Relaxed structures from a DFT study of interstitial H near the interface of monoclinic HfO2(001) on amorphous SiO2

They can include metastable forms and reference structures, such as a clean host or a free molecule. Learned potentials proposed many of the starting structures, and made any amorphous part.

A periodic cell (HHf50O178Si39, charge -1), relaxed in HSE06:
268
Lattice="11.4649 0 0 0.1224 11.5557 0 0 0 26.6217" pbc="T T T"
O 0.504 4.107 0.04
O 10.471 1.866 0.089
O 2.86 8.661 0.083
O 7.92 8.888 0.104
O 3.427 11.34 0.079
O 1.154 6.755 0.198
O 6.115 4.167 0.282
O 2.745 2.316 0.488
O 0.571 9.335 0.489
O 7.436 0.302 0.604
O 9.639 5.313 0.556
Hf 5.667 11.449 0.677
O 5.434 7.04 0.759
Hf 3.524 6.808 0.956
Hf 9.978 9.055 0.963
Hf 0.756 2.267 1.212
Hf 7.714 4.532 1.221
Hf 9.099 0.838 1.398
Hf 4.697 3.216 1.374
Hf 2.39 10.128 1.544
Hf 0.118 5.616 1.586
O 3.594 4.923 1.741
Hf 6.803 8.028 1.669
O 1.176 0.349 1.759
O 8.292 2.739 1.79
O 5.831 9.765 1.863
O 10.619 7.393 1.984
O 5.454 1.481 2.338
O 7.73 6.204 2.447
O 10.107 10.734 2.374
O 0.898 3.808 2.531
O 3.276 8.395 2.556
O 10.802 1.786 2.721
O 8.602 8.711 2.682
O 6.283 4.061 2.803
O 1.682 6.309 2.799
O 3.842 11.001 2.765
O 3.534 2.888 3.213
O 10.332 5.165 3.233
O 1.233 9.776 3.249
O 8.133 0.613 3.268
O 5.886 7.629 3.484
Hf 0.206 0.046 3.639
Hf 7.139 2.347 3.681
Hf 2.612 4.654 3.688
Hf 9.482 7.016 3.689
Hf 4.828 9.394 3.738
Hf 3.964 1.091 4.024
Hf 1.767 7.97 4.124
Hf 8.653 10.343 4.079
Hf 10.847 3.396 4.156
Hf 6.306 5.728 4.169
O 1.929 0.835 4.386
O 6.644 10.091 4.427
O 8.846 3.089 4.495
O 4.313 5.432 4.453
O 11.222 7.601 4.535
O 5.859 1.367 5.014
O 10.537 10.6 5.015
O 1.303 3.682 5.087
O 8.214 5.979 5.104
O 3.644 8.293 5.143
O 11.149 1.513 5.308
O 8.935 8.437 5.294
O 4.376 10.768 5.329
O 6.602 3.828 5.367
O 2.064 6.122 5.389
O 3.596 2.088 5.884
O 10.496 4.432 5.945
O 1.363 9.023 5.889
O 8.279 11.338 5.907
O 5.946 6.623 6.03
Hf 1.591 1.79 6.266
Hf 8.474 4.118 6.349
Hf 10.836 8.687 6.292
Hf 6.278 11.01 6.284
Hf 3.925 6.396 6.367
Hf 9.896 0.48 6.704
Hf 5.319 2.798 6.717
Hf 3.108 9.69 6.736
Hf 0.775 5.118 6.782
Hf 7.694 7.401 6.766
O 2.152 11.493 7.004
O 8.98 2.304 7.117
O 4.362 4.57 7.114
O 6.696 9.166 7.061
O 11.339 6.928 7.206
O 6.216 1.094 7.637
O 10.887 10.333 7.6
O 1.657 3.401 7.69
O 4.008 7.995 7.749
O 8.585 5.713 7.768
O 0.115 1.35 7.904
O 9.335 8.269 7.876
O 4.787 10.562 7.915
O 7.027 3.685 7.98
O 2.457 5.951 8.009
O 8.851 0.169 8.505
O 4.289 2.472 8.53
O 2.013 9.344 8.482
O 11.163 4.766 8.595
O 6.682 7.092 8.656
Hf 1.115 11.171 8.83
Hf 7.919 1.938 8.895
Hf 5.667 8.851 8.933
Hf 3.331 4.256 8.971
Hf 10.242 6.607 9.006
Hf 4.715 0.631 9.286
Hf 0.18 2.963 9.349
Hf 9.391 9.852 9.303
Hf 7.109 5.286 9.477
Hf 2.502 7.581 9.457
O 2.722 0.288 9.652
O 7.392 9.598 9.689
O 5.106 4.938 9.827
O 9.655 2.477 9.886
O 0.567 7.098 9.914
O 11.27 10.259 10.147
O 6.609 0.896 10.227
O 2.027 3.251 10.287
O 9.003 5.465 10.44
O 4.46 7.774 10.378
O 9.789 8.101 10.389
O 0.506 1.102 10.46
O 7.354 3.349 10.516
O 5.15 10.26 10.511
O 2.853 5.652 10.615
O 4.331 1.641 11.06
O 2.145 8.835 11.08
O 9 10.908 11.147
O 11.259 3.905 11.256
Hf 2.319 1.239 11.535
O 6.718 6.1 11.505
Hf 9.226 3.727 11.574
Hf 4.712 5.952 11.616
Hf 11.531 8.344 11.615
Hf 7.094 10.432 11.607
Hf 10.635 0.175 11.683
Hf 6.14 2.232 11.771
Hf 3.855 9.477 11.902
Hf 1.516 4.645 12.056
O 3.021 11.154 12.325
O 7.525 8.728 12.387
O 5.032 3.896 12.459
O 1.363 6.82 12.576
Hf 8.44 6.999 12.635
O 9.591 1.689 12.7
O 11.324 10.114 12.657
O 7.203 0.703 12.847
O 2.578 2.909 12.805
O 10.269 7.531 12.859
O 0.68 0.704 13.05
O 7.614 3.126 13.033
O 3.944 7.7 12.978
O 5.468 10.525 13.076
O 9.576 4.855 13.236
O 3.281 5.385 13.225
Si 4.012 3.159 13.512
O 4.814 1.651 13.579
Si 8.24 1.742 13.607
Si 2.655 6.855 13.563
O 0.658 4.566 13.826
O 1.628 9.535 14.13
Si 0.664 10.949 14.086
Si 5.018 0.09 14.199
Si 10.645 4.304 14.375
H 10.417 2.869 14.547
O 8.045 6.799 14.543
O 10.662 10.765 14.888
O 3.937 3.572 15.031
O 3.866 11.149 14.994
O 2.312 7.243 15.096
O 8.175 1.681 15.23
O 1.293 0.107 15.449
O 6.11 0.242 15.371
Si 1.641 8.664 15.506
O 8.986 8.927 15.818
O 10.47 4.864 15.877
Si 8.279 7.475 15.968
O 0.121 8.557 16.029
Si 10.394 9.673 16.034
Si 2.738 11.079 16.126
Si 6.881 1.373 16.203
O 5.991 2.719 16.445
Si 4.602 3.571 16.484
O 6.829 7.663 16.63
O 2.532 9.514 16.561
O 4.788 5.128 16.851
O 9.105 6.628 17.089
Si 10.312 5.587 17.284
O 3.119 0.323 17.43
O 3.501 2.938 17.47
O 10.386 10.403 17.47
O 7.229 0.755 17.656
O 0.218 6.348 17.683
O 4.588 7.676 17.778
Si 6.096 8.29 17.894
O 6.344 9.877 17.856
Si 4.262 6.101 18.032
Si 2.995 1.664 18.303
O 2.703 5.889 18.32
O 10.039 4.563 18.537
Si 7.09 11.059 18.674
O 1.464 1.834 18.773
Si 1.258 6.265 18.904
Si 10.144 10.608 19.034
O 5.125 5.631 19.316
O 6.661 7.779 19.338
O 8.539 10.668 19.297
O 10.773 0.4 19.503
O 3.98 1.573 19.567
O 1.354 7.676 19.66
O 0.719 5.145 19.943
O 10.815 9.396 19.881
O 6.052 11.366 19.873
Si 0.422 1.468 19.956
Si 10.779 4.338 19.976
Si 6.214 6.465 20.153
O 11.072 2.799 20.317
O 7.494 5.542 20.437
Si 0.766 8.902 20.491
O 1.896 10.073 20.462
Si 4.861 0.75 20.622
O 1.278 0.937 21.241
O 9.865 4.863 21.204
O 5.812 1.774 21.422
O 3.89 11.499 21.543
O 5.485 6.842 21.559
Si 2.29 11.175 21.594
Si 8.355 5.03 21.701
O 5.201 4.225 21.996
O 0.541 8.486 22.045
O 7.716 3.604 22.204
Si 6.208 3.01 22.354
Si 5.012 5.712 22.609
O 8.279 6.183 22.852
O 1.806 10.549 23.029
O 3.509 5.856 23.109
Si 0.768 9.328 23.402
O 5.983 2.442 23.861
O 5.949 5.815 23.925
O 10.815 9.864 23.934
Si 7.325 6.604 24.102
O 10.092 0.727 24.316
O 1.641 4.754 24.347
O 7.043 8.169 24.307
O 11.23 2.995 24.404
O 8.289 10.383 24.453
O 3.475 1.425 24.57
Si 3.165 5.197 24.557
O 1.317 8.384 24.589
O 10.617 5.485 24.764
Si 9.803 10.778 24.777
Si 4.743 2.43 24.873
O 4.066 3.885 24.886
Si 0.282 4.38 25.06
Si 11.066 1.625 25.195
Si 7.255 9.449 25.294
O 8.065 6.046 25.442
O 1.092 1.068 25.657
O 3.428 6.217 25.72
O 5.939 10.262 25.692
Si 9.644 6.226 25.813
Si 2.723 1.101 25.971
O 10.103 7.735 25.998
Si 1.363 8.232 26.189
O 5.163 1.849 26.343
O 9.956 10.784 26.391

A periodic cell (HHf100O356Si78, charge +1), relaxed in HSE06:
535
Lattice="11.5873 11.5557 0 -11.3424 11.5557 0 0 0 26.6217" pbc="T T T"
O -0.967 1.834 0.106
O 0.533 4.083 0.052
O 2.885 8.645 0.086
O -3.521 8.849 0.108
O 7.947 8.841 0.111
O -8.012 11.325 0.099
O 3.456 11.322 0.097
O -0.846 13.392 0.103
O 0.659 15.637 0.051
O 3.006 20.202 0.089
O 1.199 6.732 0.218
O 1.316 18.288 0.222
O -5.203 15.707 0.308
O 6.266 15.707 0.31
O -1.827 5.291 0.534
O 0.594 9.303 0.514
O -8.562 13.855 0.508
O 2.902 13.852 0.516
O -1.698 16.844 0.546
O 0.716 20.859 0.508
O -3.884 11.821 0.616
O 7.582 11.822 0.614
O -5.999 7.02 0.747
O 5.472 7.021 0.743
Hf -5.774 11.413 0.671
Hf 5.695 11.408 0.662
Hf 3.563 6.784 0.918
Hf 3.68 18.34 0.932
Hf -1.466 9.019 0.969
Hf -1.341 20.572 0.972
Hf 0.784 2.235 1.22
Hf -3.718 4.494 1.245
Hf 0.904 13.791 1.22
Hf -3.599 16.052 1.243
Hf -2.22 12.355 1.404
Hf 9.246 12.353 1.406
Hf -6.63 14.75 1.382
Hf 4.838 14.75 1.391
Hf 0.128 5.588 1.585
Hf -9.061 10.099 1.551
Hf 2.405 10.098 1.552
Hf 0.253 17.143 1.588
Hf -4.645 8.003 1.674
Hf 6.823 8.002 1.678
O 3.609 4.914 1.758
O -10.149 11.874 1.783
O 1.314 11.872 1.781
O 8.427 14.248 1.816
O -3.039 14.252 1.814
O 3.732 16.467 1.761
O -5.619 9.739 1.887
O 5.845 9.739 1.883
O -0.838 7.355 2.004
O -0.712 18.913 2.011
O -1.343 10.699 2.397
O 10.124 10.697 2.399
O -5.88 13.012 2.36
O 5.587 13.008 2.364
O 0.903 3.777 2.544
O -3.725 6.173 2.462
O 1.026 15.333 2.544
O -3.601 17.728 2.464
O -8.186 8.357 2.566
O 3.279 8.353 2.564
O -0.646 1.749 2.741
O -2.851 8.675 2.715
O 8.615 8.673 2.723
O -0.526 13.306 2.738
O 1.655 6.268 2.843
O -7.62 10.964 2.794
O 3.844 10.962 2.794
O -5.045 15.584 2.826
O 6.42 15.581 2.827
O 1.785 17.826 2.839
O -1.142 5.12 3.233
O -7.81 14.412 3.221
O 3.659 14.413 3.227
O -1.016 16.678 3.239
O 1.243 9.74 3.271
O -3.207 12.121 3.28
O 8.261 12.118 3.284
O 1.364 21.295 3.27
O -5.584 7.586 3.485
O 5.881 7.585 3.487
Hf 0.332 11.559 3.648
Hf 2.618 4.624 3.692
Hf -1.976 6.972 3.702
Hf -6.636 9.352 3.745
Hf 4.829 9.352 3.743
Hf -11.132 11.558 3.652
Hf -4.203 13.854 3.683
Hf 7.261 13.85 3.683
Hf 2.737 16.179 3.696
Hf -1.85 18.528 3.709
Hf -7.379 12.615 4.027
Hf 4.086 12.613 4.028
Hf 1.763 7.935 4.127
Hf -2.808 10.308 4.092
Hf 8.661 10.306 4.097
Hf 1.885 19.491 4.129
Hf -0.612 3.357 4.154
Hf -5.156 5.696 4.171
Hf -0.492 14.914 4.154
Hf -5.031 17.251 4.173
O -9.413 12.35 4.417
O 2.05 12.353 4.412
O -2.615 3.043 4.51
O 4.317 5.394 4.485
O -4.818 10.034 4.463
O 6.649 10.035 4.459
O -2.495 14.599 4.512
O 4.437 16.951 4.483
O -0.247 7.57 4.564
O -0.122 19.121 4.574
O -0.93 10.558 5.045
O 10.538 10.562 5.048
O -5.489 12.88 5.035
O 5.977 12.878 5.036
O 1.301 3.646 5.106
O -3.256 5.938 5.117
O 1.419 15.199 5.103
O -3.132 17.493 5.12
O -7.83 8.258 5.159
O 3.637 8.256 5.16
O -0.316 1.474 5.343
O -0.199 13.028 5.336
O 2.065 6.081 5.426
O -2.523 8.393 5.362
O -7.092 10.727 5.356
O 4.373 10.725 5.351
O -4.746 15.342 5.389
O 6.721 15.341 5.388
O 2.184 17.637 5.422
O -2.394 19.946 5.377
O 1.357 8.978 5.921
O -3.193 11.312 5.919
O 8.275 11.306 5.928
O -7.755 13.615 5.899
O 3.71 13.608 5.901
O 1.479 20.536 5.922
O -0.971 4.388 5.96
O -5.516 6.608 6.045
O -0.853 15.942 5.961
O 5.952 6.602 6.05
Hf 1.589 1.746 6.282
Hf -2.989 4.063 6.338
Hf -0.622 8.639 6.325
Hf -5.189 10.972 6.292
Hf 6.276 10.968 6.291
Hf 1.708 13.303 6.279
Hf -2.868 15.62 6.345
Hf -0.495 20.183 6.342
Hf 3.928 6.365 6.373
Hf 4.044 17.919 6.374
Hf -8.367 9.663 6.742
Hf 3.101 9.664 6.74
Hf -1.451 11.99 6.705
Hf 10.019 11.984 6.709
Hf -6.034 14.315 6.714
Hf 5.43 14.313 6.713
Hf 0.773 5.066 6.779
Hf -3.775 7.36 6.78
Hf 0.885 16.628 6.787
Hf -3.646 18.91 6.79
O -9.336 11.456 7.048
O 2.125 11.451 7.039
O -4.749 9.141 7.117
O 6.709 9.129 7.104
O -2.386 13.801 7.142
O 9.085 13.801 7.137
O 4.481 16.095 7.143
O 4.358 4.541 7.15
O -0.154 6.861 7.222
O -0.036 18.419 7.242
O -0.601 10.295 7.64
O -0.473 21.845 7.647
O 1.642 3.361 7.724
O -5.15 12.616 7.663
O 6.326 12.614 7.66
O 1.762 14.918 7.713
O -2.9 5.664 7.768
O -7.474 7.968 7.765
O 3.991 7.965 7.769
O -2.781 17.217 7.774
O -6.689 10.527 7.942
O 4.78 10.525 7.931
O 0.214 12.855 7.947
O 0.094 1.306 7.961
O -2.114 8.207 8.01
O -4.336 15.189 7.999
O 7.135 15.187 7.995
O 2.563 17.478 8.043
O -1.994 19.755 8.039
O 2.443 5.92 8.054
O 2.004 9.309 8.514
O -2.544 11.644 8.516
O 8.95 11.654 8.528
O -7.083 13.991 8.536
O 4.393 13.99 8.535
O 2.124 20.868 8.512
O -0.323 4.713 8.622
O -0.199 16.268 8.622
O -4.816 7.038 8.668
O 6.658 7.038 8.684
Hf -5.813 8.812 8.939
Hf 5.665 8.811 8.936
Hf -10.384 11.123 8.874
Hf 1.078 11.123 8.865
Hf -3.452 13.437 8.905
Hf 8.024 13.437 8.899
Hf 3.315 4.209 8.972
Hf -1.232 6.52 9.018
Hf 3.427 15.762 8.968
Hf -1.121 18.072 9.069
Hf -2.103 9.85 9.338
Hf -6.653 12.16 9.291
Hf 4.818 12.158 9.28
Hf 0.141 2.901 9.378
Hf -4.394 5.213 9.421
Hf 2.492 7.564 9.44
Hf 9.377 9.841 9.356
Hf 0.265 14.455 9.373
Hf -4.254 16.765 9.436
Hf 2.597 19.114 9.448
O 7.391 9.545 9.725
O -8.653 11.828 9.679
O 2.82 11.82 9.656
O -4.079 9.499 9.766
O -1.842 2.484 9.878
O 0.516 7.113 9.913
O -1.723 13.994 9.876
O 5.201 16.446 9.857
O -6.267 16.462 9.873
O 0.64 18.662 9.926
O -0.222 10.127 10.192
O -0.092 21.708 10.205
O 1.981 3.23 10.334
O -4.777 12.398 10.265
O 6.705 12.41 10.253
O 2.127 14.732 10.306
O -2.53 5.449 10.419
O -7.06 7.74 10.387
O 4.419 7.734 10.392
O -2.398 16.935 10.403
O -6.329 10.225 10.525
O 5.135 10.226 10.511
O 0.576 12.542 10.541
O -4.029 14.851 10.537
O 7.454 14.868 10.544
O 0.45 1.018 10.56
O 2.943 17.151 10.638
O 2.809 5.599 10.664
O -1.8 7.947 10.669
O -1.654 19.468 10.741
O 2.115 8.812 11.121
O -2.507 10.935 11.145
O 8.968 10.955 11.142
O -7.054 13.216 11.062
O 4.434 13.176 11.066
O 2.217 20.388 11.113
O -0.243 3.922 11.305
O -0.106 15.425 11.256
O -4.778 6.15 11.483
Hf -9.038 12.776 11.536
Hf 2.435 12.759 11.518
O -4.643 17.672 11.539
Hf -2.281 3.631 11.608
Hf 4.709 5.915 11.642
Hf -4.4 10.417 11.632
Hf 7.062 10.451 11.598
Hf -2.141 15.185 11.588
Hf 4.807 17.478 11.62
Hf 0.133 8.275 11.68
Hf 0.231 19.79 11.72
Hf -0.718 11.539 11.829
Hf 10.753 11.524 11.836
Hf -5.234 13.752 11.8
Hf 6.24 13.751 11.796
Hf -7.632 9.463 11.898
Hf 3.867 9.455 11.903
Hf 1.518 4.646 12.005
Hf 1.664 16.138 12.037
Hf -2.986 7.03 12.141
O -8.449 11.149 12.341
O 3.019 11.123 12.322
O -3.914 8.709 12.448
O 7.515 8.752 12.373
Hf -2.931 18.585 12.402
O -6.367 15.423 12.512
O 5.127 15.41 12.497
O 1.433 6.839 12.585
O 1.578 18.413 12.576
O -0.436 9.846 12.701
O -0.326 21.386 12.712
O -1.72 13.196 12.794
O 9.754 13.226 12.794
O 2.661 14.437 12.84
O 2.472 2.932 12.865
O -4.156 12.219 12.875
O 7.326 12.215 12.876
O -2.285 5.032 13.049
O -0.996 7.089 13.023
O -7.472 7.702 12.996
O 3.991 7.665 12.994
O -3.746 14.617 13.04
O -6.018 10.497 13.089
O 5.457 10.494 13.079
O 0.825 12.209 13.139
O 7.725 14.612 13.053
O -2.008 16.49 13.099
O -10.657 12.212 13.162
O -0.859 18.609 13.182
O 3.204 5.353 13.319
O 3.402 16.937 13.278
Si -7.393 14.671 13.549
Si 4.112 14.65 13.543
Si 2.694 6.87 13.6
O 4.909 13.145 13.592
O -6.611 13.154 13.581
Si 8.364 13.244 13.647
Si -3.108 13.25 13.639
Si 2.83 18.429 13.595
O 0.582 16.318 13.657
O 0.214 4.9 13.752
Si -0.767 17.119 13.952
Si -1.317 5.827 14.109
Si -6.334 11.61 14.225
Si 5.169 11.598 14.229
O 1.608 9.812 14.271
O 1.72 21.373 14.274
O -3.237 18.504 14.386
H 0.395 4.378 14.539
Si -10.643 11.275 14.471
Si 0.852 11.286 14.455
O -2.777 6.807 14.574
O 2.291 7.4 15.073
O -7.558 11.049 15.07
O -0.651 11.032 15.055
O 3.936 11.039 15.063
O 10.779 11.022 15.056
O -7.503 15.022 15.079
O 3.992 15.027 15.063
O 2.415 18.958 15.068
O -3.148 13.222 15.26
O 8.327 13.222 15.268
O -5.227 11.818 15.367
O 6.274 11.784 15.378
Si 1.733 20.351 15.546
Si 1.628 8.803 15.551
O 8.965 9.128 15.612
O -0.937 16.909 15.552
O -1.081 5.27 15.669
O -2.464 9.171 15.723
O -9.838 11.957 15.725
O 1.664 11.961 15.705
Si -3.081 19.218 15.805
Si -3 7.653 15.941
O 0.086 8.654 15.997
O 0.19 20.213 15.978
Si -0.982 21.348 16.039
Si -1.044 9.836 16.076
Si -4.458 12.937 16.221
Si 7.019 12.92 16.235
Si -8.57 11.121 16.309
Si 2.925 11.125 16.3
O -4.533 7.705 16.413
O -5.343 14.294 16.419
O 6.117 14.265 16.425
O 6.802 7.822 16.455
Si -6.741 15.125 16.49
Si 4.724 15.105 16.487
O 4.757 5.154 16.734
O -9.005 9.592 16.684
O 2.482 9.598 16.681
O 4.914 16.682 16.746
O -2.254 18.454 17.001
Si -1.044 17.391 17.091
Si -1.097 5.793 17.208
O -2.211 6.963 17.191
O -1.07 10.442 17.549
O 10.282 10.378 17.524
O -7.786 14.521 17.549
O 3.662 14.514 17.538
O 0.347 18.083 17.541
O 0.346 6.416 17.569
O -6.786 7.672 17.581
O -7.927 11.876 17.566
O 3.568 11.876 17.558
O 4.627 7.684 17.716
Si -5.275 8.25 17.745
O -4.134 12.313 17.673
O 7.344 12.323 17.696
Si 6.135 8.302 17.827
O -5.032 9.837 17.8
O 6.368 9.888 17.893
Si 4.387 17.686 17.904
Si 4.297 6.111 17.961
O 2.812 17.573 18.136
O 2.749 5.93 18.302
O -1.282 16.255 18.265
O -1.366 4.661 18.358
Si -8.232 13.235 18.4
Si 3.223 13.226 18.391
O 1.542 1.716 18.746
Si -4.391 11.043 18.674
Si 7.07 11.08 18.73
O 1.652 13.211 18.726
Si 1.38 17.932 18.766
Si 1.308 6.336 18.861
Si -1.345 10.619 19.118
Si 10.108 10.619 19.097
O 5.179 5.574 19.195
O -4.744 7.664 19.171
O 6.73 7.697 19.221
O 5.181 17.193 19.218
O -2.953 10.68 19.339
O 8.511 10.716 19.388
O 10.902 11.961 19.498
O 1.373 7.745 19.62
O -0.594 11.959 19.584
O 1.483 19.296 19.601
O -7.31 13.246 19.704
O 4.13 13.26 19.706
Si -0.567 15.956 19.726
O 0.836 16.764 19.737
Si -0.672 4.381 19.831
O -5.49 11.321 19.823
Si 0.45 1.466 19.92
O 0.714 5.216 19.86
O -0.678 9.389 19.934
O 5.986 11.378 19.884
Si 0.558 13.032 19.911
O -0.547 20.966 19.928
Si -5.265 6.41 20.049
O -0.238 14.416 20.022
O -0.346 2.842 20.127
Si 6.248 6.405 20.06
O -4.022 5.442 20.347
O -3.843 17.017 20.364
Si 0.77 8.931 20.507
O -9.586 10.118 20.466
O 1.851 10.146 20.475
Si 0.893 20.481 20.495
Si -6.452 12.295 20.677
Si 4.982 12.331 20.704
O -1.619 4.857 21.046
O -1.464 16.409 20.998
O -10.076 12.533 21.249
O 1.376 12.577 21.254
O -5.979 6.807 21.458
O 5.489 6.772 21.452
O -5.411 13.223 21.482
O 5.999 13.27 21.519
Si -3.11 5.012 21.609
Si -9.189 11.207 21.611
Si 2.246 11.24 21.619
O -7.583 11.508 21.567
O 3.852 11.534 21.584
Si -2.938 16.549 21.61
O -6.074 15.705 21.961
O 5.368 15.747 21.982
O 0.708 20.029 22.043
O 0.591 8.476 22.053
O -3.546 15.129 22.174
O 7.889 15.152 22.193
Si -5.046 14.517 22.36
Si 6.387 14.555 22.388
Si 5.061 5.652 22.538
Si 5.166 17.252 22.551
O -3.165 6.202 22.726
O -2.995 17.717 22.753
O -9.677 10.567 23.039
O 1.754 10.596 23.045
O 3.565 5.78 23.071
O 3.67 17.377 23.083
Si 0.772 9.327 23.415
Si 0.907 20.87 23.409
O -5.325 17.357 23.834
O -5.471 5.841 23.851
O -0.666 9.813 23.944
O -5.286 13.992 23.884
O 6.176 14.028 23.912
O -0.522 21.377 23.945
Si -4.081 6.61 24.012
Si -3.943 18.135 24.016
O 7.114 8.141 24.269
O -4.359 8.171 24.266
O -1.202 12.251 24.33
O 10.256 12.25 24.334
O -0.214 2.975 24.418
O 1.705 4.691 24.357
O -0.085 14.53 24.415
O 1.819 16.262 24.354
Si 3.226 5.16 24.536
O -3.168 10.401 24.486
O 8.309 10.373 24.479
Si 3.337 16.736 24.542
O 1.34 8.391 24.601
O -7.816 12.969 24.584
O 3.647 12.981 24.591
O 1.465 19.931 24.597
O -0.768 5.483 24.764
Si -1.643 10.758 24.794
Si 9.829 10.752 24.794
O -0.655 17.032 24.768
Si -6.536 13.968 24.884
Si 4.918 13.987 24.9
O -7.204 15.425 24.91
O 4.244 15.441 24.919
Si 0.334 4.354 25.064
Si 0.455 15.91 25.065
Si -0.369 1.605 25.209
Si -0.242 13.161 25.208
O -3.333 6.028 25.332
Si -4.183 9.421 25.293
Si 7.29 9.4 25.289
O -3.216 17.565 25.356
O 3.468 6.209 25.683
O -5.511 10.211 25.709
O 5.965 10.199 25.704
O -10.213 12.623 25.681
O 1.253 12.622 25.686
O 3.579 17.777 25.694
Si -1.785 6.203 25.784
Si -1.664 17.752 25.795
O -1.321 7.707 26.015
Si -8.577 12.645 25.98
Si 2.888 12.647 25.986
O -1.202 19.257 26.018
Si 1.386 8.211 26.197
Si 1.51 19.764 26.195
O -1.483 10.757 26.412
O 9.981 10.754 26.413
O -6.136 13.38 26.362
O 5.322 13.385 26.371
